Relaxed structures from a DFT study of these cases:
- the reaction O-H* + MoO2Cl2 → O-MoO2Cl* + HCl at a full inhibitor layer of acetylacetone (enol) (bound by Hacac + OH* → C5H7O2* + H2O; 3.6 per nm²), less one molecule per cell, on amorphous Al2O3 with 7.2 OH per nm²
- MoO2Cl2 adsorbed on a full inhibitor layer of acetylacetone (enol) (bound by Hacac + OH* → C5H7O2* + H2O; 3.6 per nm²), less one molecule per cell, on amorphous Al2O3 with 7.2 OH per nm²
- the reaction [C5H7O2]* + MoO2Cl2 → Cl* + [C5H7O2]MoO2Cl* at a full inhibitor layer of acetylacetone (enol) (bound by Hacac + OH* → C5H7O2* + H2O; 3.6 per nm²), less one molecule per cell, on amorphous Al2O3 with 7.2 OH per nm²
- the reaction O-H* + MoO2Cl2 → O-MoO2Cl* + HCl at a full inhibitor layer of acetylacetone (enol) (bound by Hacac + OH* → C5H7O2* + H2O; 3.6 per nm²) on amorphous Al2O3 with 7.2 OH per nm²
- the reaction [C5H7O2]* + MoO2Cl2 → Cl* + [C5H7O2]MoO2Cl* at a full inhibitor layer of acetylacetone (enol) (bound by Hacac + OH* → C5H7O2* + H2O; 3.6 per nm²) on amorphous Al2O3 with 7.2 OH per nm²
- MoO2Cl2 adsorbed on a full inhibitor layer of acetylacetone (enol) (bound by Hacac + OH* → C5H7O2* + H2O; 3.6 per nm²) on amorphous Al2O3 with 7.2 OH per nm²

They can include metastable forms and reference structures, such as a clean host or a free molecule. Learned potentials proposed many of the starting structures, and made any amorphous part.

A slab (Al36C20Cl2H38MoO67), relaxed in r2SCAN+rVV10 with the first 52 atoms held:
164
Lattice="10.3634 0 0 -0.0736 10.699 0 0 0 30" pbc="T T F"
H 0.559 4.656 6
H 9.607 0.713 6.199
H 5.632 10.403 6.731
O 0.467 5.129 6.829
O 9.748 10.666 6.761
H 9.216 6.821 7.071
O 5.081 10.394 7.52
H 5.85 3.325 7.611
H 1.074 0.032 7.696
O 8.667 6.339 7.703
O 9.895 2.857 7.856
O 7.309 9.059 7.923
O 7.394 1.112 8.008
O 5.21 2.731 8.013
O 2.407 3.369 8.13
Al 9.449 4.684 8.081
Al 1.776 5.05 8.104
O 2.843 6.349 8.106
Al 8.641 10.293 8.097
O 1.708 0.529 8.281
Al 1.059 2.227 8.485
Al 5.694 1.061 8.626
O 7.882 4.029 8.639
O 9.609 8.793 8.656
Al 8.473 2.212 8.85
Al 5.698 9.097 8.78
Al 8.071 7.672 8.858
O 3.776 9.044 9.201
Al 3.864 3.176 9.336
O 0.419 4.942 9.326
O 9.387 0.712 9.424
Al 3.141 7.388 9.432
O 4.031 1.361 9.509
O 6.329 7.542 9.528
Al 2.936 10.63 9.5
O 5.972 10.427 9.972
Al 6.879 4.149 10.114
O 0.801 2.328 10.245
O 5.134 4.168 10.174
Al 10.305 8.272 10.16
O 1.593 7.613 10.329
O 9.011 7.104 10.36
O 7.605 2.534 10.503
O 2.728 4.054 10.619
Al 0.226 0.58 10.739
O 4.096 6.629 10.674
Al 0.954 4.024 10.781
O 1.936 10.629 10.955
O 7.274 5.504 11.122
Al 5.875 6.843 11.183
O 9.971 9.604 11.252
Al 4.009 4.947 11.604
Al 5.912 10.12 11.648
Al 8.882 5.948 11.725
O 10.027 4.579 11.923
Al 8.036 1.825 12.087
Al 1.998 7.265 12.057
O 9.727 1.277 12.216
O 6.422 8.441 12.207
O 2.475 5.647 12.537
O 4.416 10.494 12.527
O 6.883 0.587 12.579
O 5.232 5.974 12.606
O 0.271 7.412 12.628
O 4.56 3.526 12.717
Al 2.562 10.413 12.688
Al 10.102 9.12 12.894
O 2.733 8.55 13.026
O 7.733 3.165 13.184
O 2.368 1.378 13.384
O 8.623 5.929 13.598
O 0.837 10.245 13.581
Al 6.06 3.294 13.73
Al 0.33 1.229 13.758
Al 3.553 2.563 13.819
Al 9.569 4.308 13.802
Al 7.117 8.444 13.893
O 0.393 2.987 14.014
O 8.877 8.553 14.018
Al 5.408 0.194 14.059
Al 2.292 5.321 14.261
Al 5.169 6.1 14.305
Al 10.018 7.002 14.394
O 5.126 1.88 14.477
H 1.226 3.264 14.489
O 0.585 5.496 14.553
O 2.755 3.761 14.787
O 6.035 4.651 14.849
O 3.517 6.559 14.813
O 6.518 7.107 14.846
O 6.723 9.951 14.77
Al 2.913 8.3 14.857
O 9.34 1.116 15.03
O 3.961 9.885 14.964
O 1.052 8.086 15.127
O 8.689 4.123 15.449
Al 7.547 5.561 15.365
H 0.632 8.879 15.516
Al 8.07 10.609 15.784
H 4.011 10.087 15.931
O 9.034 6.697 16.066
Al 8.988 2.553 16.199
O 7.456 1.504 16.359
O 9.655 9.776 16.431
O 0.422 2.588 16.729
O 3.163 8.353 16.693
H 1.627 0.174 16.86
H 2.83 3.532 16.9
H 1 5.858 16.879
H 6.778 1.61 17.03
O 6.784 5.621 17.113
C 9.47 6.558 17.292
H 1.006 7.549 17.282
H 2.923 5.887 17.37
O 7.293 9.769 17.408
H 4.643 6.075 17.544
C 0.557 6.598 17.549
O 4.234 0.049 17.608
C 10.056 10.172 17.595
H 2.915 1.973 17.658
C 1.013 2.935 17.811
C 2.501 2.98 17.785
C 3.568 7.881 17.803
C 1.142 10.417 17.76
H 1.671 9.479 17.918
O 8.543 2.96 18.044
C 3.681 6.397 17.952
C 7.305 5.9 18.228
C 8.635 6.306 18.359
C 7.865 9.856 18.533
H 1.405 0.359 18.62
H 0.777 6.334 18.581
H 2.906 3.416 18.698
C 4.08 10.147 18.693
C 9.192 10.295 18.669
C 3.88 8.74 18.854
C 0.319 3.217 18.989
H 3.62 6.087 18.995
C 9.291 3.143 19.053
H 9.071 6.32 19.347
H 5.837 4.873 19.395
C 6.471 5.757 19.463
H 5.816 6.628 19.539
H 6.199 8.95 19.508
H 9.593 10.522 19.647
H 5.035 1.048 19.822
H 4.026 8.311 19.838
C 7.133 9.436 19.77
H 0.879 3.447 19.886
C 4.263 0.288 19.953
H 3.314 0.816 20.089
H 7.538 3.255 20.278
C 8.619 3.241 20.395
H 7.091 5.722 20.356
H 7.759 8.764 20.362
H 6.921 10.313 20.388
H 8.945 4.134 20.933
H 4.386 10.399 20.85
H 8.901 2.377 21.003
O 1.703 6.108 20.987
Cl 1.318 9.277 21.339
O 9.56 6.866 21.664
Mo 0.827 7.177 21.938
Cl 1.309 6.808 24.106

A slab (Al36C20Cl2H38MoO67), relaxed in r2SCAN+rVV10 with the first 52 atoms held:
164
Lattice="10.3634 0 0 -0.0736 10.699 0 0 0 30" pbc="T T F"
H 0.559 4.656 6
H 9.607 0.713 6.199
H 5.632 10.403 6.731
O 0.467 5.129 6.829
O 9.748 10.666 6.761
H 9.216 6.821 7.071
O 5.081 10.394 7.52
H 5.85 3.325 7.611
H 1.074 0.032 7.696
O 8.667 6.339 7.703
O 9.895 2.857 7.856
O 7.309 9.059 7.923
O 7.394 1.112 8.008
O 5.21 2.731 8.013
O 2.407 3.369 8.13
Al 9.449 4.684 8.081
Al 1.776 5.05 8.104
O 2.843 6.349 8.106
Al 8.641 10.293 8.097
O 1.708 0.529 8.281
Al 1.059 2.227 8.485
Al 5.694 1.061 8.626
O 7.882 4.029 8.639
O 9.609 8.793 8.656
Al 8.473 2.212 8.85
Al 5.698 9.097 8.78
Al 8.071 7.672 8.858
O 3.776 9.044 9.201
Al 3.864 3.176 9.336
O 0.419 4.942 9.326
O 9.387 0.712 9.424
Al 3.141 7.388 9.432
O 4.031 1.361 9.509
O 6.329 7.542 9.528
Al 2.936 10.63 9.5
O 5.972 10.427 9.972
Al 6.879 4.149 10.114
O 0.801 2.328 10.245
O 5.134 4.168 10.174
Al 10.305 8.272 10.16
O 1.593 7.613 10.329
O 9.011 7.104 10.36
O 7.605 2.534 10.503
O 2.728 4.054 10.619
Al 0.226 0.58 10.739
O 4.096 6.629 10.674
Al 0.954 4.024 10.781
O 1.936 10.629 10.955
O 7.274 5.504 11.122
Al 5.875 6.843 11.183
O 9.971 9.604 11.252
Al 4.009 4.947 11.604
Al 8.881 5.947 11.721
Al 5.905 10.123 11.65
O 10.026 4.575 11.92
Al 8.032 1.828 12.088
Al 2.003 7.267 12.059
O 9.723 1.274 12.224
O 6.416 8.444 12.203
O 2.476 5.645 12.531
O 4.406 10.488 12.538
O 6.871 0.596 12.579
O 5.235 5.971 12.605
O 0.279 7.417 12.628
O 4.557 3.529 12.728
Al 2.551 10.411 12.69
Al 10.099 9.12 12.892
O 2.733 8.55 13.039
O 7.728 3.163 13.191
O 2.358 1.379 13.382
O 8.623 5.933 13.586
O 0.836 10.241 13.583
Al 6.058 3.289 13.748
Al 0.328 1.223 13.768
Al 3.539 2.567 13.821
Al 9.573 4.316 13.794
Al 7.116 8.447 13.886
O 0.379 2.981 14.031
O 8.873 8.545 14.002
Al 5.389 0.197 14.062
Al 2.293 5.317 14.254
Al 5.172 6.098 14.302
Al 10.015 7.002 14.386
O 5.101 1.878 14.485
H 1.213 3.261 14.505
O 0.588 5.5 14.532
O 2.743 3.758 14.798
O 3.517 6.556 14.796
O 6.52 7.109 14.839
O 6.701 9.949 14.761
O 6.038 4.653 14.862
Al 2.91 8.292 14.873
O 3.942 9.895 14.997
O 9.36 1.09 15.065
O 1.045 8.089 15.141
O 8.706 4.147 15.442
Al 7.554 5.572 15.364
H 0.617 8.869 15.541
Al 7.995 10.669 15.787
H 3.99 10.06 15.962
O 9.058 6.69 16.055
O 7.386 1.633 16.19
Al 8.991 2.571 16.175
O 9.482 9.708 16.49
O 0.418 2.582 16.739
O 3.183 8.32 16.707
H 6.695 1.782 16.839
H 0.915 5.509 16.914
H 1.466 10.639 16.943
H 2.842 3.351 16.95
O 6.804 5.687 17.112
H 2.982 5.763 17.145
H 1.148 7.226 17.071
C 9.514 6.493 17.268
H 4.691 6 17.37
O 7.112 10.073 17.417
C 0.602 6.388 17.488
C 9.9 10.115 17.64
H 2.854 1.846 17.846
C 0.986 2.869 17.847
C 3.71 6.248 17.784
C 3.538 7.733 17.785
C 0.998 10.213 17.831
C 2.473 2.875 17.862
O 8.512 2.925 18.002
H 1.438 9.227 17.984
O 3.912 10.636 18.003
C 7.322 5.997 18.22
C 8.677 6.311 18.348
H 0.836 6.233 18.537
C 7.661 10.243 18.548
H 1.312 0.132 18.694
C 9.041 10.429 18.686
H 2.861 3.369 18.753
H 3.648 5.838 18.79
C 3.733 8.469 18.95
C 0.262 3.13 19.017
C 9.235 3.094 19.037
C 3.77 9.902 18.99
H 9.12 6.314 19.333
C 6.454 6.002 19.438
H 5.804 6.88 19.382
H 5.809 5.125 19.463
H 9.533 0.016 19.64
H 6.181 0.4 19.701
H 6.168 9.35 19.753
C 6.789 10.248 19.758
H 0.803 3.329 19.932
H 3.886 7.931 19.879
H 7.555 3.705 20.21
H 3.995 0.879 20.336
C 8.504 3.192 20.344
H 7.046 6.07 20.349
C 3.598 10.538 20.359
H 2.534 10.516 20.622
H 8.276 2.177 20.684
O 2.265 5.641 20.737
H 7.367 10.297 20.68
Cl 0.376 8.298 20.8
H 9.1 3.681 21.115
H 4.129 9.99 21.139
Mo 1.78 6.852 21.796
O 3.163 7.621 22.357
Cl 0.714 5.88 23.526

A slab (Al36C20H38O65), relaxed in r2SCAN+rVV10 with the first 52 atoms held:
159
Lattice="10.3634 0 0 -0.0736 10.699 0 0 0 30" pbc="T T F"
H 0.559 4.656 6
H 9.607 0.713 6.199
H 5.632 10.403 6.731
O 0.467 5.129 6.829
O 9.748 10.666 6.761
H 9.216 6.821 7.071
O 5.081 10.394 7.52
H 5.85 3.325 7.611
H 1.074 0.032 7.696
O 8.667 6.339 7.703
O 9.895 2.857 7.856
O 7.309 9.059 7.923
O 7.394 1.112 8.008
O 5.21 2.731 8.013
O 2.407 3.369 8.13
Al 9.449 4.684 8.081
Al 1.776 5.05 8.104
O 2.843 6.349 8.106
Al 8.641 10.293 8.097
O 1.708 0.529 8.281
Al 1.059 2.227 8.485
Al 5.694 1.061 8.626
O 7.882 4.029 8.639
O 9.609 8.793 8.656
Al 8.473 2.212 8.85
Al 5.698 9.097 8.78
Al 8.071 7.672 8.858
O 3.776 9.044 9.201
Al 3.864 3.176 9.336
O 0.419 4.942 9.326
O 9.387 0.712 9.424
Al 3.141 7.388 9.432
O 4.031 1.361 9.509
O 6.329 7.542 9.528
Al 2.936 10.63 9.5
O 5.972 10.427 9.972
Al 6.879 4.149 10.114
O 0.801 2.328 10.245
O 5.134 4.168 10.174
Al 10.305 8.272 10.16
O 1.593 7.613 10.329
O 9.011 7.104 10.36
O 7.605 2.534 10.503
O 2.728 4.054 10.619
Al 0.226 0.58 10.739
O 4.096 6.629 10.674
Al 0.954 4.024 10.781
O 1.936 10.629 10.955
O 7.274 5.504 11.122
Al 5.875 6.843 11.183
O 9.971 9.604 11.252
Al 4.009 4.947 11.604
Al 5.906 10.121 11.649
Al 8.882 5.947 11.723
O 10.028 4.578 11.923
Al 8.032 1.827 12.088
Al 2.003 7.267 12.06
O 9.723 1.275 12.222
O 6.417 8.442 12.204
O 2.475 5.644 12.534
O 4.408 10.489 12.533
O 6.871 0.594 12.579
O 5.234 5.972 12.605
O 0.279 7.416 12.629
O 4.556 3.529 12.725
Al 2.553 10.411 12.69
Al 10.099 9.12 12.892
O 2.736 8.55 13.038
O 7.727 3.163 13.188
O 2.357 1.381 13.379
O 8.625 5.934 13.59
O 0.836 10.242 13.582
Al 6.057 3.289 13.743
Al 0.328 1.224 13.765
Al 3.539 2.567 13.819
Al 9.578 4.32 13.799
Al 7.116 8.445 13.887
O 0.381 2.983 14.031
O 8.874 8.544 14.003
Al 5.394 0.199 14.057
Al 2.293 5.318 14.259
Al 5.172 6.097 14.303
Al 10.016 7.004 14.39
O 5.104 1.879 14.481
H 1.216 3.26 14.504
O 0.588 5.503 14.545
O 2.744 3.757 14.797
O 3.518 6.554 14.801
O 6.52 7.107 14.84
O 6.703 9.948 14.76
O 6.037 4.651 14.858
Al 2.919 8.294 14.871
O 3.946 9.9 14.988
O 9.353 1.092 15.054
O 1.05 8.093 15.138
O 8.704 4.145 15.442
Al 7.55 5.568 15.366
H 0.624 8.883 15.521
Al 7.999 10.663 15.787
H 3.996 10.068 15.953
O 9.045 6.694 16.062
O 7.39 1.622 16.203
Al 8.991 2.567 16.167
O 9.495 9.714 16.476
O 0.418 2.571 16.729
O 3.203 8.326 16.699
H 6.701 1.765 16.855
H 2.839 3.373 16.939
H 1.473 10.612 16.908
H 0.895 5.564 17.046
O 6.791 5.656 17.114
H 1.11 7.292 17.055
H 2.931 5.793 17.197
C 9.48 6.55 17.287
O 7.126 10.053 17.419
H 4.637 5.987 17.463
C 0.566 6.488 17.536
C 9.915 10.094 17.636
H 2.862 1.838 17.776
C 0.991 2.859 17.834
C 2.479 2.864 17.837
C 3.654 6.274 17.845
C 3.523 7.765 17.801
C 1.012 10.221 17.815
O 3.953 10.665 17.935
O 8.519 2.926 17.999
H 1.467 9.252 18.022
C 7.297 5.98 18.224
C 8.632 6.363 18.36
H 1.313 0.185 18.647
H 0.787 6.429 18.599
C 7.679 10.183 18.554
H 2.878 3.324 18.741
C 9.06 10.355 18.698
H 3.553 5.894 18.861
C 3.716 8.529 18.945
C 3.782 9.96 18.94
C 0.274 3.121 19.007
C 9.244 3.089 19.031
H 9.064 6.405 19.349
H 5.797 5.029 19.417
C 6.433 5.913 19.445
H 5.778 6.79 19.444
H 6.225 0.344 19.735
H 6.156 9.292 19.724
H 9.482 10.593 19.664
C 6.805 10.169 19.763
H 0.816 3.309 19.924
H 3.774 8.018 19.9
H 4 0.98 20.232
H 7.473 3.416 20.185
C 8.525 3.194 20.347
C 3.593 10.643 20.286
H 7.029 5.929 20.355
H 2.528 10.636 20.537
H 7.383 10.171 20.686
H 8.597 2.233 20.865
H 8.977 3.948 20.993
H 4.115 10.121 21.091

A slab (Al36C20Cl2H38MoO67), relaxed in r2SCAN+rVV10 with the first 52 atoms held:
164
Lattice="10.3634 0 0 -0.0736 10.699 0 0 0 30" pbc="T T F"
H 0.559 4.656 6
H 9.607 0.713 6.199
H 5.632 10.403 6.731
O 0.467 5.129 6.829
O 9.748 10.666 6.761
H 9.216 6.821 7.071
O 5.081 10.394 7.52
H 5.85 3.325 7.611
H 1.074 0.032 7.696
O 8.667 6.339 7.703
O 9.895 2.857 7.856
O 7.309 9.059 7.923
O 7.394 1.112 8.008
O 5.21 2.731 8.013
O 2.407 3.369 8.13
Al 9.449 4.684 8.081
Al 1.776 5.05 8.104
O 2.843 6.349 8.106
Al 8.641 10.293 8.097
O 1.708 0.529 8.281
Al 1.059 2.227 8.485
Al 5.694 1.061 8.626
O 7.882 4.029 8.639
O 9.609 8.793 8.656
Al 8.473 2.212 8.85
Al 5.698 9.097 8.78
Al 8.071 7.672 8.858
O 3.776 9.044 9.201
Al 3.864 3.176 9.336
O 0.419 4.942 9.326
O 9.387 0.712 9.424
Al 3.141 7.388 9.432
O 4.031 1.361 9.509
O 6.329 7.542 9.528
Al 2.936 10.63 9.5
O 5.972 10.427 9.972
Al 6.879 4.149 10.114
O 0.801 2.328 10.245
O 5.134 4.168 10.174
Al 10.305 8.272 10.16
O 1.593 7.613 10.329
O 9.011 7.104 10.36
O 7.605 2.534 10.503
O 2.728 4.054 10.619
Al 0.226 0.58 10.739
O 4.096 6.629 10.674
Al 0.954 4.024 10.781
O 1.936 10.629 10.955
O 7.274 5.504 11.122
Al 5.875 6.843 11.183
O 9.971 9.604 11.252
Al 4.009 4.947 11.604
Al 5.881 10.109 11.636
Al 8.888 5.95 11.729
O 10.027 4.55 11.938
Al 8.037 1.827 12.088
Al 1.987 7.271 12.075
O 9.739 1.299 12.223
O 6.41 8.451 12.217
O 6.817 0.633 12.528
O 2.468 5.645 12.531
O 4.379 10.486 12.531
O 5.241 5.948 12.604
O 0.258 7.392 12.623
O 4.53 3.518 12.721
Al 2.521 10.395 12.683
Al 10.079 9.095 12.894
O 7.713 3.208 13.138
O 2.692 8.554 13.082
O 2.34 1.355 13.381
O 8.594 5.918 13.579
O 0.787 10.229 13.614
Al 6.045 3.305 13.691
Al 0.251 1.184 13.835
Al 3.528 2.534 13.808
Al 9.474 4.294 13.783
Al 7.121 8.473 13.918
Al 5.455 0.19 13.992
O 8.878 8.503 14.012
O 0.261 2.955 14.252
Al 2.253 5.297 14.25
Al 5.161 6.112 14.298
Al 9.978 6.982 14.415
O 5.135 1.863 14.459
H 1.209 3.256 14.513
O 0.554 5.486 14.546
O 2.65 3.702 14.748
O 6.798 10.043 14.694
O 3.497 6.516 14.796
O 6.501 7.112 14.832
O 9.045 1.149 14.876
O 5.983 4.626 14.879
Al 2.928 8.229 14.953
O 4.243 9.565 14.971
O 1.042 8.075 15.173
O 8.637 4.083 15.436
Al 7.534 5.549 15.406
H 0.658 8.891 15.532
H 2.542 0.079 15.77
Al 8.012 0.126 15.897
H 4.583 9.572 15.881
Al 9.478 2.59 16.044
O 8.962 6.673 16.053
O 0.719 1.523 16.178
H 3.729 1.22 16.434
H 5.56 3.692 16.491
C 2.826 0.644 16.648
O 9.247 9.814 16.688
H 2.77 5.513 16.886
O 3.138 8.246 16.886
C 1.719 1.546 16.983
O 8.219 1.679 17.143
O 6.688 5.687 17.08
H 4.465 5.848 17.144
H 0.944 7.348 17.087
O 6.625 10.22 17.104
H 0.748 5.619 17.181
C 9.335 6.6 17.32
Cl 5.253 2.953 17.532
H 2.984 10.682 17.488
O 10.136 3.491 17.569
C 3.475 5.951 17.588
C 0.404 6.567 17.601
C 3.193 7.402 17.874
H 1.038 9.33 17.858
C 9.308 9.744 17.974
C 1.751 2.345 18.12
C 7.131 6.042 18.214
C 6.885 9.813 18.286
C 0.75 3.263 18.379
C 8.452 6.475 18.363
H 3.46 5.356 18.497
H 5.375 8.429 18.525
C 0.277 9.6 18.583
H 0.605 6.592 18.664
H 2.567 2.221 18.818
C 8.184 9.796 18.801
Mo 8.017 2.067 18.988
H 4.929 10.022 19.044
H 0.558 10.567 19.015
C 5.748 9.306 19.056
O 7.927 3.729 19.231
C 3.034 7.712 19.222
H 5.421 6.638 19.34
H 5.789 4.923 19.403
C 6.237 5.915 19.399
H 8.854 6.547 19.363
H 0.271 8.888 19.409
O 2.903 10.084 19.44
H 1.54 4.824 19.604
C 0.785 4.037 19.662
O 9.412 1.599 19.815
H 8.323 9.577 19.85
H 10.177 4.486 19.857
H 3.056 6.845 19.872
C 2.847 8.95 19.926
H 6 9.032 20.078
H 6.785 6.076 20.325
Cl 6.299 1.425 20.37
H 1.061 3.372 20.48
C 2.61 8.813 21.419
H 1.932 7.991 21.658
H 2.221 9.751 21.812
H 3.561 8.599 21.917

A slab (Al36C20Cl2H38MoO67), relaxed in r2SCAN+rVV10 with the first 52 atoms held:
164
Lattice="10.3634 0 0 -0.0736 10.699 0 0 0 30" pbc="T T F"
H 0.559 4.656 6
H 9.607 0.713 6.199
H 5.632 10.403 6.731
O 0.467 5.129 6.829
O 9.748 10.666 6.761
H 9.216 6.821 7.071
O 5.081 10.394 7.52
H 5.85 3.325 7.611
H 1.074 0.032 7.696
O 8.667 6.339 7.703
O 9.895 2.857 7.856
O 7.309 9.059 7.923
O 7.394 1.112 8.008
O 5.21 2.731 8.013
O 2.407 3.369 8.13
Al 9.449 4.684 8.081
Al 1.776 5.05 8.104
O 2.843 6.349 8.106
Al 8.641 10.293 8.097
O 1.708 0.529 8.281
Al 1.059 2.227 8.485
Al 5.694 1.061 8.626
O 7.882 4.029 8.639
O 9.609 8.793 8.656
Al 8.473 2.212 8.85
Al 5.698 9.097 8.78
Al 8.071 7.672 8.858
O 3.776 9.044 9.201
Al 3.864 3.176 9.336
O 0.419 4.942 9.326
O 9.387 0.712 9.424
Al 3.141 7.388 9.432
O 4.031 1.361 9.509
O 6.329 7.542 9.528
Al 2.936 10.63 9.5
O 5.972 10.427 9.972
Al 6.879 4.149 10.114
O 0.801 2.328 10.245
O 5.134 4.168 10.174
Al 10.305 8.272 10.16
O 1.593 7.613 10.329
O 9.011 7.104 10.36
O 7.605 2.534 10.503
O 2.728 4.054 10.619
Al 0.226 0.58 10.739
O 4.096 6.629 10.674
Al 0.954 4.024 10.781
O 1.936 10.629 10.955
O 7.274 5.504 11.122
Al 5.875 6.843 11.183
O 9.971 9.604 11.252
Al 4.009 4.947 11.604
Al 5.887 10.116 11.65
Al 8.883 5.947 11.729
O 10.045 4.553 11.959
Al 8.019 1.817 12.092
Al 2 7.272 12.069
O 9.739 1.319 12.202
O 6.4 8.448 12.22
O 2.467 5.642 12.53
O 4.388 10.504 12.542
O 6.868 0.573 12.573
O 5.235 5.963 12.6
O 0.278 7.418 12.637
O 4.511 3.539 12.737
Al 2.537 10.399 12.689
Al 10.083 9.112 12.895
O 2.74 8.541 13.058
O 7.675 3.136 13.192
O 2.291 1.404 13.343
O 8.623 5.952 13.568
O 0.848 10.22 13.557
Al 0.326 1.19 13.735
Al 6.018 3.304 13.741
Al 3.497 2.559 13.81
Al 9.6 4.379 13.821
Al 7.108 8.482 13.913
O 8.866 8.544 14.013
Al 5.389 0.201 14.063
O 0.256 2.919 14.345
Al 2.279 5.314 14.254
Al 5.159 6.122 14.294
Al 9.99 7.023 14.414
O 5.077 1.881 14.468
O 0.575 5.512 14.532
H 1.195 3.241 14.654
O 2.628 3.715 14.774
O 3.499 6.546 14.793
O 6.507 7.122 14.836
O 6.688 9.984 14.798
O 9.28 0.952 14.901
O 5.991 4.662 14.861
Al 2.9 8.287 14.91
O 3.929 9.899 15.001
O 1.03 8.101 15.17
O 8.65 4.161 15.402
Al 7.511 5.575 15.393
H 0.617 8.859 15.625
Al 9.125 2.514 15.821
Al 7.958 10.682 15.908
H 4.014 10.007 15.966
O 9.026 6.667 16.07
O 7.635 1.688 16.451
O 9.43 9.763 16.591
H 4.66 3.39 16.736
O 3.227 8.314 16.738
H 4.131 1.729 16.964
H 2.915 5.669 17.022
H 1.13 7.033 16.955
O 6.75 5.669 17.109
H 7.065 1.952 17.21
H 0.815 5.311 17.159
H 4.614 5.912 17.329
C 9.472 6.437 17.291
C 4.171 2.712 17.437
O 6.966 10.042 17.427
H 1.391 10.472 17.374
Cl 0.148 2.6 17.505
C 0.555 6.313 17.522
H 3.152 3.036 17.635
C 3.613 6.132 17.71
C 3.437 7.62 17.805
C 9.755 9.932 17.834
C 0.833 9.944 18.145
C 7.271 5.944 18.231
H 1.228 8.927 18.201
C 8.63 6.232 18.362
O 3.661 10.52 18.506
O 6.225 2.388 18.593
H 0.791 6.361 18.583
C 7.455 10.022 18.604
C 5.01 2.586 18.663
H 3.514 5.666 18.69
C 8.827 10.069 18.85
C 3.507 8.211 19.054
H 1.017 10.433 19.099
H 9.068 6.216 19.349
C 3.51 9.618 19.335
C 6.399 5.929 19.438
H 5.69 6.759 19.359
H 5.812 5.011 19.473
H 5.913 0.091 19.733
H 5.908 9.041 19.659
C 6.521 9.939 19.761
H 3.528 7.544 19.909
H 9.183 10.146 19.866
C 4.345 2.739 19.959
H 3.263 2.76 19.968
H 6.979 6.044 20.351
H 7.058 9.913 20.707
C 3.325 9.972 20.803
H 3.435 0.353 20.931
Cl 9.641 2.116 21.029
C 4.978 2.866 21.144
O 6.321 2.866 21.203
H 2.365 9.593 21.163
H 4.101 9.505 21.415
Mo 7.944 3.192 22.05
O 8.268 4.847 22.068
H 3.225 2.99 22.356
C 4.307 3.009 22.464
H 4.605 3.948 22.939
H 4.618 2.199 23.13
O 7.839 2.695 23.656
